Relaxed structures from a DFT study of Al(CH3CH(CH2)CH3)2 adsorbed on Al-terminated Al3Ti(110)

They can include metastable forms and reference structures, such as a clean host or a free molecule. Learned potentials proposed many of the starting structures, and made any amorphous part.

A slab (Al67C8H18Ti18), relaxed in rev-vdW-DF2 with the first 48 atoms held:
111
Lattice="10.842 0 0 -2.7105 12.9145 0 0 0 27.5" pbc="T T F"
Al 1.355 2.152 6
Al 4.066 2.152 6
Al 6.776 2.152 6
Al 9.487 2.152 6
Al -1.355 6.457 6
Al 1.355 6.457 6
Al 4.066 6.457 6
Al 6.776 6.457 6
Al -1.355 10.762 6
Al 1.355 10.762 6
Al 4.066 10.762 6
Al 6.776 10.762 6
Al 0 0 7.355
Ti 2.711 0 7.355
Al 5.421 0 7.355
Ti 8.132 0 7.355
Ti 0 4.305 7.355
Al 2.71 4.305 7.355
Ti 5.421 4.305 7.355
Al 8.132 4.305 7.355
Al 0 8.61 7.355
Ti 2.711 8.61 7.355
Al 5.421 8.61 7.355
Ti 8.131 8.61 7.355
Al 1.355 2.152 8.71
Al 4.066 2.152 8.71
Al 6.776 2.152 8.71
Al 9.487 2.152 8.71
Al -1.355 6.457 8.71
Al 1.355 6.457 8.71
Al 4.066 6.457 8.71
Al 6.776 6.457 8.71
Al -1.355 10.762 8.71
Al 1.355 10.762 8.71
Al 4.066 10.762 8.71
Al 6.776 10.762 8.71
Ti 0 0 10.066
Al 2.711 0 10.066
Ti 5.421 0 10.066
Al 8.132 0 10.066
Al 0 4.305 10.066
Ti 2.71 4.305 10.066
Al 5.421 4.305 10.066
Ti 8.132 4.305 10.066
Ti 0 8.61 10.066
Al 2.711 8.61 10.066
Ti 5.421 8.61 10.066
Al 8.131 8.61 10.066
Al 9.492 2.148 11.409
Al 1.357 2.158 11.404
Al 4.071 2.154 11.405
Al 6.78 2.152 11.408
Al -1.355 6.457 11.402
Al 1.354 6.462 11.378
Al 6.778 6.457 11.365
Al -1.362 10.767 11.41
Al 1.354 10.769 11.385
Al 4.06 10.763 11.415
Al 6.767 10.76 11.41
Al 4.059 6.45 11.49
Ti 2.702 0.018 12.781
Ti 0.001 4.302 12.77
Ti 5.444 4.301 12.754
Ti 2.685 8.61 12.786
Ti 8.126 8.61 12.781
Ti 5.418 12.913 12.791
Al -0.033 8.624 12.922
Al 5.422 0.02 12.967
Al 10.836 0.004 12.967
Al 2.734 4.338 12.96
Al 8.143 4.282 12.953
Al 5.414 8.558 12.959
Al 1.296 6.402 13.986
Al 6.812 6.438 13.991
Al 9.476 6.459 14.049
Al 1.293 10.852 14.002
Al 1.359 2.162 14.055
Al 4.074 2.183 14.061
Al 6.771 2.163 14.066
Al 9.488 2.154 14.068
Al -1.384 10.764 14.069
Al 4.075 10.773 14.055
Al 6.766 10.752 14.061
Al 4.09 6.406 14.361
Al 2.348 8.623 15.339
H 5.532 8.51 16.24
H 4.069 4.975 16.414
C 4.183 6.077 16.378
H 6.343 6.14 16.44
H -0.346 8.56 16.443
H 0.721 6.321 16.961
H 3.328 6.479 16.954
C 5.489 6.485 17.074
C 5.611 8.003 17.218
C 1.673 8.915 17.186
H 1.719 10.011 17.333
C 0.222 8.417 17.387
C 0.199 6.924 17.723
H 6.577 8.291 17.662
H -0.833 6.544 17.792
H 4.812 8.393 17.87
H 2.334 8.48 17.956
H -0.54 10.293 18.207
H 5.622 4.7 18.325
C 5.652 5.794 18.432
C -0.502 9.224 18.468
H -1.537 8.871 18.603
H 0.696 6.741 18.69
H 6.606 6.068 18.91
H 4.835 6.089 19.111
H 0.018 9.13 19.436

A slab (Al67C8H18Ti18), relaxed in rev-vdW-DF2 with the first 48 atoms held:
111
Lattice="10.842 0 0 -2.7105 12.9145 0 0 0 27.5" pbc="T T F"
Al 1.355 2.152 6
Al 4.066 2.152 6
Al 6.776 2.152 6
Al 9.487 2.152 6
Al -1.355 6.457 6
Al 1.355 6.457 6
Al 4.066 6.457 6
Al 6.776 6.457 6
Al -1.355 10.762 6
Al 1.355 10.762 6
Al 4.066 10.762 6
Al 6.776 10.762 6
Al 0 0 7.355
Ti 2.711 0 7.355
Al 5.421 0 7.355
Ti 8.132 0 7.355
Ti 0 4.305 7.355
Al 2.71 4.305 7.355
Ti 5.421 4.305 7.355
Al 8.132 4.305 7.355
Al 0 8.61 7.355
Ti 2.711 8.61 7.355
Al 5.421 8.61 7.355
Ti 8.131 8.61 7.355
Al 1.355 2.152 8.71
Al 4.066 2.152 8.71
Al 6.776 2.152 8.71
Al 9.487 2.152 8.71
Al -1.355 6.457 8.71
Al 1.355 6.457 8.71
Al 4.066 6.457 8.71
Al 6.776 6.457 8.71
Al -1.355 10.762 8.71
Al 1.355 10.762 8.71
Al 4.066 10.762 8.71
Al 6.776 10.762 8.71
Ti 0 0 10.066
Al 2.711 0 10.066
Ti 5.421 0 10.066
Al 8.132 0 10.066
Al 0 4.305 10.066
Ti 2.71 4.305 10.066
Al 5.421 4.305 10.066
Ti 8.132 4.305 10.066
Ti 0 8.61 10.066
Al 2.711 8.61 10.066
Ti 5.421 8.61 10.066
Al 8.131 8.61 10.066
Al 1.356 2.152 11.408
Al 4.066 2.152 11.41
Al 6.777 2.153 11.408
Al 9.487 2.153 11.409
Al 1.353 6.456 11.408
Al 4.068 6.456 11.406
Al 6.78 6.457 11.401
Al 9.483 6.457 11.404
Al -1.358 10.762 11.402
Al 1.354 10.762 11.404
Al 4.068 10.764 11.408
Al 6.78 10.762 11.406
Ti -0.001 4.308 12.789
Ti 5.422 4.309 12.785
Ti 2.711 8.61 12.781
Ti 8.132 8.611 12.79
Ti 0.002 12.912 12.785
Ti 5.424 12.913 12.789
Al 0.008 8.61 12.93
Al 5.413 8.611 12.924
Al 5.424 0.004 12.968
Al 2.71 4.303 12.967
Al 8.132 4.315 12.971
Al -2.708 12.906 12.972
Al -1.335 6.457 14.044
Al 6.753 6.456 14.039
Al -1.329 10.766 14.04
Al 6.756 10.764 14.048
Al 1.354 2.15 14.062
Al 4.067 2.153 14.065
Al 6.78 2.156 14.062
Al 9.488 2.153 14.062
Al 1.362 6.465 14.062
Al 4.059 6.465 14.057
Al 1.366 10.756 14.054
Al 4.062 10.753 14.064
Al 8.081 8.614 15.687
H -0.245 8.237 16.191
H 5.508 8.419 16.191
H -0.63 10.726 16.652
C -1.084 8.61 16.809
C 6.4 8.668 16.801
H 5.767 5.952 17.083
H 6.251 9.725 17.101
H 7.537 6.123 17.194
H 1.489 9.562 17.231
C -0.653 9.947 17.448
H -1.217 7.861 17.616
C 6.588 6.309 17.729
C 0.769 9.857 18.012
C 6.405 7.791 18.067
H 8.194 10.569 18.114
H 4.239 7.698 18.285
H 1.099 10.82 18.436
C -1.634 10.427 18.519
H 6.594 5.684 18.635
H 7.257 8.1 18.7
H 0.816 9.098 18.811
C 5.12 7.995 18.88
H -1.308 11.383 18.955
H 4.992 9.051 19.159
H -1.7 9.69 19.337
H 5.123 7.394 19.803

A slab (Al67C8H18Ti18), relaxed in rev-vdW-DF2 with the first 48 atoms held:
111
Lattice="10.842 0 0 -2.7105 12.9145 0 0 0 27.5" pbc="T T F"
Al 1.355 2.152 6
Al 4.066 2.152 6
Al 6.776 2.152 6
Al 9.487 2.152 6
Al -1.355 6.457 6
Al 1.355 6.457 6
Al 4.066 6.457 6
Al 6.776 6.457 6
Al -1.355 10.762 6
Al 1.355 10.762 6
Al 4.066 10.762 6
Al 6.776 10.762 6
Al 0 0 7.355
Ti 2.711 0 7.355
Al 5.421 0 7.355
Ti 8.132 0 7.355
Ti 0 4.305 7.355
Al 2.71 4.305 7.355
Ti 5.421 4.305 7.355
Al 8.132 4.305 7.355
Al 0 8.61 7.355
Ti 2.711 8.61 7.355
Al 5.421 8.61 7.355
Ti 8.131 8.61 7.355
Al 1.355 2.152 8.71
Al 4.066 2.152 8.71
Al 6.776 2.152 8.71
Al 9.487 2.152 8.71
Al -1.355 6.457 8.71
Al 1.355 6.457 8.71
Al 4.066 6.457 8.71
Al 6.776 6.457 8.71
Al -1.355 10.762 8.71
Al 1.355 10.762 8.71
Al 4.066 10.762 8.71
Al 6.776 10.762 8.71
Ti 0 0 10.066
Al 2.711 0 10.066
Ti 5.421 0 10.066
Al 8.132 0 10.066
Al 0 4.305 10.066
Ti 2.71 4.305 10.066
Al 5.421 4.305 10.066
Ti 8.132 4.305 10.066
Ti 0 8.61 10.066
Al 2.711 8.61 10.066
Ti 5.421 8.61 10.066
Al 8.131 8.61 10.066
Al 1.355 2.148 11.414
Al 4.063 2.157 11.385
Al 6.774 2.155 11.405
Al 9.486 2.155 11.405
Al -1.355 6.458 11.409
Al 1.355 6.457 11.409
Al 4.065 6.456 11.409
Al 6.776 6.457 11.411
Al -1.351 10.759 11.39
Al 1.356 10.767 11.41
Al 4.067 10.76 11.403
Al 6.778 10.759 11.4
Ti 2.712 0 12.796
Ti 8.132 0 12.774
Ti 0.003 4.3 12.789
Ti 5.424 4.304 12.785
Ti 2.708 8.613 12.787
Ti 8.129 8.614 12.786
Al 5.437 0.008 12.925
Al 8.118 12.904 12.923
Al 2.713 4.292 12.984
Al 8.136 4.311 12.967
Al -0.003 8.625 12.988
Al 5.417 8.601 12.963
Al 4.098 2.151 14.023
Al -1.385 10.768 14.045
Al 1.38 10.765 14.048
Al 6.759 10.761 14.042
Al 1.337 2.143 14.057
Al 9.484 2.145 14.059
Al 6.791 2.151 14.053
Al -1.352 6.461 14.063
Al 1.356 6.457 14.062
Al 4.063 6.455 14.063
Al 6.778 6.458 14.065
Al 4.071 10.769 14.056
Al -0.042 12.862 15.632
H 5.822 0.068 16.101
H 7.604 12.709 16.137
H -1.58 10.788 16.442
H 4.133 1.939 16.559
C -1.372 11.831 16.778
C 3.972 0.882 16.865
C 5.345 0.227 17.092
C 8.123 12.502 17.097
H 0.797 1.627 17.207
H 1.866 11.086 17.166
H 6.405 2.112 17.411
H 7.037 10.628 17.392
H -0.808 11.675 17.722
C 0.188 0.929 17.808
H 3.445 0.966 17.839
C 2.496 11.772 17.76
C 6.275 1.135 17.904
H 3.476 11.286 17.89
C 7.216 11.58 17.919
H 7.273 0.684 18.031
H 10.066 1.422 18.004
H 6.238 12.045 18.119
H 0.701 0.787 18.774
H 2.031 11.871 18.756
H 5.855 1.321 18.907
H 7.684 11.341 18.888

A slab (Al67C8H18Ti18), relaxed in rev-vdW-DF2 with the first 48 atoms held:
111
Lattice="10.842 0 0 -2.7105 12.9145 0 0 0 27.5" pbc="T T F"
Al 1.355 2.152 6
Al 4.066 2.152 6
Al 6.776 2.152 6
Al 9.487 2.152 6
Al -1.355 6.457 6
Al 1.355 6.457 6
Al 4.066 6.457 6
Al 6.776 6.457 6
Al -1.355 10.762 6
Al 1.355 10.762 6
Al 4.066 10.762 6
Al 6.776 10.762 6
Al 0 0 7.355
Ti 2.711 0 7.355
Al 5.421 0 7.355
Ti 8.132 0 7.355
Ti 0 4.305 7.355
Al 2.71 4.305 7.355
Ti 5.421 4.305 7.355
Al 8.132 4.305 7.355
Al 0 8.61 7.355
Ti 2.711 8.61 7.355
Al 5.421 8.61 7.355
Ti 8.131 8.61 7.355
Al 1.355 2.152 8.71
Al 4.066 2.152 8.71
Al 6.776 2.152 8.71
Al 9.487 2.152 8.71
Al -1.355 6.457 8.71
Al 1.355 6.457 8.71
Al 4.066 6.457 8.71
Al 6.776 6.457 8.71
Al -1.355 10.762 8.71
Al 1.355 10.762 8.71
Al 4.066 10.762 8.71
Al 6.776 10.762 8.71
Ti 0 0 10.066
Al 2.711 0 10.066
Ti 5.421 0 10.066
Al 8.132 0 10.066
Al 0 4.305 10.066
Ti 2.71 4.305 10.066
Al 5.421 4.305 10.066
Ti 8.132 4.305 10.066
Ti 0 8.61 10.066
Al 2.711 8.61 10.066
Ti 5.421 8.61 10.066
Al 8.131 8.61 10.066
Al 1.358 2.151 11.411
Al 4.069 2.153 11.41
Al 6.773 2.152 11.395
Al 9.485 2.152 11.405
Al 1.357 6.458 11.405
Al 4.07 6.458 11.394
Al 6.773 6.457 11.408
Al 9.484 6.459 11.41
Al -1.355 10.762 11.41
Al 1.355 10.763 11.409
Al 4.066 10.763 11.41
Al 6.777 10.762 11.409
Ti 2.712 0.004 12.79
Ti 8.132 0.004 12.785
Ti 0.001 4.305 12.781
Ti 5.422 4.306 12.791
Ti 2.711 8.607 12.784
Ti 8.131 8.608 12.789
Al 2.702 4.303 12.926
Al 8.142 4.309 12.925
Al 0.001 0 12.968
Al 5.423 0.013 12.976
Al 0 8.612 12.968
Al 5.42 8.6 12.975
Al 6.8 2.157 14.032
Al 4.043 6.455 14.029
Al 6.801 6.459 14.048
Al 1.351 2.162 14.068
Al 4.043 2.155 14.053
Al 9.496 2.162 14.054
Al -1.349 6.449 14.067
Al 1.348 6.449 14.054
Al -1.355 10.763 14.064
Al 1.361 10.763 14.062
Al 4.066 10.763 14.064
Al 6.772 10.763 14.062
Al 5.425 4.317 15.682
H 7.996 4.181 16.239
H 2.861 4.483 16.266
C 7.077 4.337 16.839
C 3.786 4.331 16.857
H 3.064 7.057 16.942
H 7.84 1.628 16.969
H 6.061 1.711 17.042
H 4.842 6.947 16.996
H 7.158 5.377 17.22
H 3.7 3.301 17.262
C 6.987 1.909 17.612
C 3.92 6.774 17.58
C 7.091 3.373 18.043
C 3.799 5.32 18.041
H 9.252 3.369 18.303
H 1.64 5.364 18.323
H 3.939 7.47 18.433
H 6.99 1.23 18.479
H 6.213 3.596 18.677
H 4.68 5.098 18.671
C 8.348 3.584 18.896
C 2.548 5.147 18.911
H 8.419 4.625 19.247
H 2.464 4.115 19.285
H 8.356 2.925 19.779
H 2.559 5.825 19.779

A slab (Al67C8H18Ti18), relaxed in rev-vdW-DF2 with the first 48 atoms held:
111
Lattice="10.842 0 0 -2.7105 12.9145 0 0 0 27.5" pbc="T T F"
Al 1.355 2.152 6
Al 4.066 2.152 6
Al 6.776 2.152 6
Al 9.487 2.152 6
Al -1.355 6.457 6
Al 1.355 6.457 6
Al 4.066 6.457 6
Al 6.776 6.457 6
Al -1.355 10.762 6
Al 1.355 10.762 6
Al 4.066 10.762 6
Al 6.776 10.762 6
Al 0 0 7.355
Ti 2.711 0 7.355
Al 5.421 0 7.355
Ti 8.132 0 7.355
Ti 0 4.305 7.355
Al 2.71 4.305 7.355
Ti 5.421 4.305 7.355
Al 8.132 4.305 7.355
Al 0 8.61 7.355
Ti 2.711 8.61 7.355
Al 5.421 8.61 7.355
Ti 8.131 8.61 7.355
Al 1.355 2.152 8.71
Al 4.066 2.152 8.71
Al 6.776 2.152 8.71
Al 9.487 2.152 8.71
Al -1.355 6.457 8.71
Al 1.355 6.457 8.71
Al 4.066 6.457 8.71
Al 6.776 6.457 8.71
Al -1.355 10.762 8.71
Al 1.355 10.762 8.71
Al 4.066 10.762 8.71
Al 6.776 10.762 8.71
Ti 0 0 10.066
Al 2.711 0 10.066
Ti 5.421 0 10.066
Al 8.132 0 10.066
Al 0 4.305 10.066
Ti 2.71 4.305 10.066
Al 5.421 4.305 10.066
Ti 8.132 4.305 10.066
Ti 0 8.61 10.066
Al 2.711 8.61 10.066
Ti 5.421 8.61 10.066
Al 8.131 8.61 10.066
Al 1.361 2.153 11.41
Al 4.067 2.158 11.394
Al 6.783 2.157 11.403
Al 9.495 2.152 11.409
Al 1.351 6.464 11.405
Al 4.059 6.454 11.405
Al 6.774 6.457 11.409
Al 9.481 6.457 11.405
Al 1.356 10.767 11.387
Al 4.065 10.76 11.401
Al 6.774 10.762 11.361
Al -1.349 10.754 11.49
Ti 8.106 8.603 12.749
Ti 2.735 0 12.793
Ti 8.136 0 12.775
Ti 0.003 4.311 12.791
Ti 5.429 4.315 12.78
Ti 2.707 8.607 12.775
Al 5.455 0.014 12.914
Al 2.709 4.315 12.958
Al 8.139 4.321 12.972
Al -0.024 8.646 12.957
Al 5.407 8.586 12.953
Al 8.136 12.861 12.965
Al 1.339 2.167 14.049
Al 4.128 2.238 14.013
Al 1.409 10.716 14.008
Al 6.733 10.742 13.983
Al 4.072 10.767 14.048
Al 9.494 2.146 14.06
Al 6.806 2.159 14.056
Al -1.362 6.487 14.061
Al 1.35 6.462 14.058
Al 4.061 6.459 14.065
Al 6.78 6.47 14.065
Al -1.389 10.699 14.359
Al 3.036 0.028 15.355
H 7.145 10.329 16.341
H 7.939 12.725 16.293
H 3.229 12.892 16.259
H -1.398 9.207 16.365
C -1.535 10.306 16.361
H -0.709 10.712 16.971
C 7.969 10.659 17.024
H 4.699 1.992 17.077
C 7.809 12.165 17.236
C 5.892 0.227 17.334
C 3.361 0.3 17.299
H 6.82 0.765 17.587
H 6.812 12.412 17.634
H 2.48 0.86 17.669
C 4.651 1.056 17.67
H 0.633 12.243 17.826
H 3.176 12.191 17.895
H -2.281 12.531 17.955
H 7.811 8.81 18.175
C 7.759 9.897 18.337
H 6.78 10.132 18.785
H 8.54 10.168 19.066
C 4.651 1.449 19.151
H 5.563 2.007 19.417
H 3.783 2.078 19.396
H 4.606 0.55 19.787
